Relaxed crystal structures

LiTi2O4 (C2/m), relaxed in r2SCAN+U:
{"group": "C2/m", "cell": {"a": 12.028, "b": 4.004, "c": 6.531, "beta": 106.14}, "sites": [["Li", "4i", 0.0609, 0, 0.355], ["Ti", "4i", 0.2877, 0, 0.7138], ["Ti", "4i", 0.3912, 0, 0.2906], ["O", "4i", 0.1118, 0, 0.6736], ["O", "4i", 0.2339, 0, 0.3528], ["O", "4i", 0.3521, 0, 1.004], ["O", "4i", 0.4423, 0, 0.6419]]}

TiTaO4 (C2/m), relaxed in r2SCAN+U:
{"group": "C2/m", "cell": {"a": 6.595, "b": 6.796, "c": 3.079, "beta": 88.53}, "sites": [["Ti", "2a", 0, 0, 0], ["Ta", "2d", 0, 0.5, 0.5], ["O", "4g", 0, 0.3115, 0], ["O", "4i", 0.2012, 0, 0.5123]]}

TiTcO4 (Cmmm), relaxed in r2SCAN+U:
{"group": "Cmmm", "cell": {"a": 6.597, "b": 6.529, "c": 3.005}, "sites": [["Tc", "2a", 0, 0, 0], ["Ti", "2c", 0.5, 0, 0.5], ["O", "4i", 0, 0.3074, 0], ["O", "4h", 0.1999, 0, 0.5]]}

Ti2TcO6 (Imm2), relaxed in r2SCAN+U:
{"group": "Imm2", "cell": {"a": 3.85, "b": 11.522, "c": 9.546}, "sites": [["Tc", "4d", 0, 0.3327, 0], ["Ti", "2a", 0, 0, -0.004], ["Ti", "4d", 0, 0.1641, 0.2483], ["Ti", "2b", 0, 0.5, 0.2516], ["O", "2a", 0, 0, 0.2092], ["O", "2a", 0, 0, 0.7909], ["O", "4d", 0, 0.3333, 0.2104], ["O", "4d", 0, 0.3343, 0.788], ["O", "4d", 0, 0.1625, 0.0418], ["O", "4d", 0, 0.1691, 0.4577], ["O", "2b", 0, 0.5, 0.0411], ["O", "2b", 0, 0.5, 0.4557]]}

TiTcO4 (P2/c), relaxed in r2SCAN+U:
{"group": "P2/c", "cell": {"a": 4.532, "b": 5.591, "c": 5.025, "beta": 90.56}, "sites": [["Tc", "2e", 0, 0.1468, 0.25], ["Ti", "2f", 0.5, 0.6485, 0.25], ["O", "4g", 0.2369, 0.1215, 0.9155], ["O", "4g", 0.272, 0.3838, 0.421]]}

TiTcO4 (Cmmm), relaxed in r2SCAN+U:
{"group": "Cmmm", "cell": {"a": 19.646, "b": 6.576, "c": 3.004}, "sites": [["Tc", "2a", 0, 0, 0], ["Tc", "4h", 0.1685, 0, 0.5], ["Ti", "4g", 0.3348, 0, 0], ["Ti", "2c", 0.5, 0, 0.5], ["O", "4h", 0.0667, 0, 0.5], ["O", "4h", 0.2702, 0, 0.5], ["O", "4h", 0.3987, 0, 0.5], ["O", "8p", 0.1674, 0.2, 0], ["O", "4i", 0, 0.3075, 0]]}

TiReO4 (Cmmm), relaxed in r2SCAN:
{"group": "Cmmm", "cell": {"a": 6.679, "b": 6.548, "c": 2.967}, "sites": [["Re", "2a", 0, 0, 0], ["Ti", "2c", 0.5, 0, 0.5], ["O", "4i", 0, 0.3052, 0], ["O", "4h", 0.203, 0, 0.5]]}

TiReO4 (C2/m), relaxed in r2SCAN:
{"group": "C2/m", "cell": {"a": 9.363, "b": 5.743, "c": 4.752, "beta": 91.76}, "sites": [["Ti", "4i", 0.2278, 0, 0.5026], ["Re", "4g", 0, 0.2813, 0], ["O", "4i", 0.094, 0, 0.814], ["O", "4i", 0.3798, 0, 0.2073], ["O", "8j", 0.1479, 0.2621, 0.3117]]}
